Relaxed surfaces of ErZrRu2 (Fm-3m)

Miller indices refer to the conventional cell with roughly a = 6.6 Å. A slab's termination, or an adsorbate's site, needn't be the most stable one. Unless it was free, the lattice is the bulk crystal's, which may come from another functional.

A (110) slab (7 Er, 14 Ru and 7 Zr atoms), relaxed in r2SCAN+U:
28
Lattice="4.6725 0 0 0 6.608 0 0 0 29.2976" pbc="T T F"
Er 0 0 7.445
Ru 2.336 1.688 7.801
Zr 0 3.304 7.808
Ru 2.336 4.92 7.801
Zr 2.336 0 9.904
Ru 0 1.638 9.95
Ru 0 4.97 9.95
Er 2.336 3.304 10.039
Er 0 0 12.287
Ru 2.336 1.645 12.326
Zr 0 3.304 12.331
Ru 2.336 4.963 12.326
Zr 2.336 0 14.649
Ru 0 1.649 14.649
Er 2.336 3.304 14.649
Ru 0 4.959 14.649
Er 0 0 17.01
Ru 2.336 1.645 16.972
Zr 0 3.304 16.967
Ru 2.336 4.963 16.972
Ru 0 1.638 19.348
Er 2.336 3.304 19.259
Ru 0 4.97 19.348
Zr 2.336 0 19.394
Ru 2.336 1.688 21.496
Zr 0 3.304 21.489
Ru 2.336 4.92 21.496
Er 0 0 21.853

A (331) slab (14 Er, 28 Ru and 14 Zr atoms), relaxed in r2SCAN+U:
56
Lattice="9.3451 0 0 2.3363 10.1836 0 0 0 25.8918" pbc="T T F"
Er 9.345 0.145 7.747
Ru 4.448 8.648 8.268
Ru 9.568 8.646 8.27
Zr 2.339 7.09 8.501
Zr 7 7.04 8.62
Er 7.026 3.697 8.936
Ru 4.718 5.444 8.913
Ru 9.31 5.434 8.925
Er 2.323 3.681 8.96
Ru 9.34 2.081 9.613
Ru 4.682 2.144 9.671
Zr 2.404 0.495 9.978
Zr 6.943 0.501 9.98
Ru 7.009 9.104 10.321
Ru 2.336 9.149 10.353
Er 4.644 7.504 10.736
Er 9.371 7.506 10.733
Ru 2.334 5.872 11.005
Ru 7.008 5.893 10.999
Zr 4.679 4.262 11.326
Zr 9.338 4.261 11.327
Ru 2.339 2.692 11.75
Ru 7.007 2.697 11.763
Er 9.345 1.105 12.225
Er 4.673 1.114 12.262
Ru 4.674 9.67 12.573
Ru 9.344 9.674 12.579
Zr 7.009 8.043 12.935
Zr 2.336 8.037 12.957
Ru 4.671 6.409 13.319
Ru 9.346 6.406 13.313
Er 2.336 4.781 13.63
Er 7.009 4.791 13.666
Ru 4.67 3.204 14.142
Ru 9.347 3.199 14.128
Zr 2.33 1.634 14.566
Zr 7.016 1.634 14.565
Ru 0.001 0.003 14.893
Ru 4.674 0.023 14.887
Er 4.701 8.575 15.156
Er 9.319 8.573 15.159
Ru 7.009 6.93 15.539
Ru 2.336 6.975 15.571
Zr 4.605 5.401 15.914
Zr 9.411 5.395 15.911
Ru 2.327 3.752 16.221
Ru 7.014 3.814 16.279
Er 4.686 2.215 16.932
Ru 2.291 0.451 16.979
Ru 7.044 0.461 16.967
Er 9.328 2.199 16.955
Zr 2.345 9.04 17.272
Zr 7.006 8.99 17.391
Ru 4.897 7.432 17.624
Ru 9.122 7.433 17.621
Er 7.009 5.751 18.145

A (111) slab (8 Er, 16 Ru and 8 Zr atoms), relaxed in r2SCAN+U with the first 14 atoms held:
32
Lattice="4.6725 0 0 0 8.0931 0 0 0 30.5404" pbc="T T F"
Er 0 2.698 12.409
Er 2.336 6.744 12.409
Ru 2.336 1.349 13.363
Ru 0 5.395 13.363
Zr 0 0 14.316
Zr 2.336 4.047 14.316
Ru 0 2.698 15.27
Ru 2.336 6.744 15.27
Er 2.336 1.349 16.224
Er 0 5.395 16.224
Ru 0 0 17.178
Ru 2.336 4.047 17.178
Zr 0 2.698 18.132
Zr 2.336 6.744 18.132
Ru 0 5.444 8.065
Er 0 0.035 8.546
Er 2.336 4.012 8.538
Ru 0 2.689 9.613
Ru 2.336 6.767 9.579
Zr 2.336 1.335 10.545
Zr 0 5.412 10.515
Ru 0 0.016 11.402
Ru 2.336 4.032 11.44
Ru 2.336 1.339 19.139
Ru 0 5.395 19.105
Er 2.336 4.056 19.96
Er 0 8.072 20.089
Ru 0 2.689 20.975
Ru 2.336 6.73 20.971
Zr 0 5.294 21.847
Zr 2.336 1.445 21.851
Ru 2.336 3.979 22.574

A (211) slab (8 Er, 16 Ru and 8 Zr atoms), relaxed in r2SCAN+U:
32
Lattice="4.6725 0 0 0 11.4453 0 0 0 24.7219" pbc="T T F"
Er 2.336 11.431 7.624
Ru 2.336 2.784 7.92
Zr 2.336 5.672 7.855
Ru 2.336 8.478 7.918
Er 0 7.728 8.866
Zr 0 1.974 8.994
Ru 0 4.822 9.002
Ru 0 10.59 8.996
Ru 2.336 0.931 10.323
Ru 2.336 6.661 10.319
Zr 2.336 9.525 10.338
Er 2.336 3.779 10.42
Zr 0 5.774 11.644
Ru 0 2.836 11.69
Ru 0 8.57 11.663
Er 0 11.437 11.661
Ru 2.336 4.794 13.032
Zr 2.336 1.857 13.078
Er 2.336 7.639 13.061
Ru 2.336 10.506 13.059
Er 0 3.851 14.302
Ru 0 0.969 14.403
Ru 0 6.699 14.399
Zr 0 9.551 14.383
Ru 2.336 2.808 15.72
Zr 2.336 5.656 15.728
Ru 2.336 8.485 15.726
Er 2.336 11.347 15.856
Ru 0 4.846 16.802
Ru 0 10.597 16.804
Zr 0 1.958 16.867
Er 0 7.645 17.098
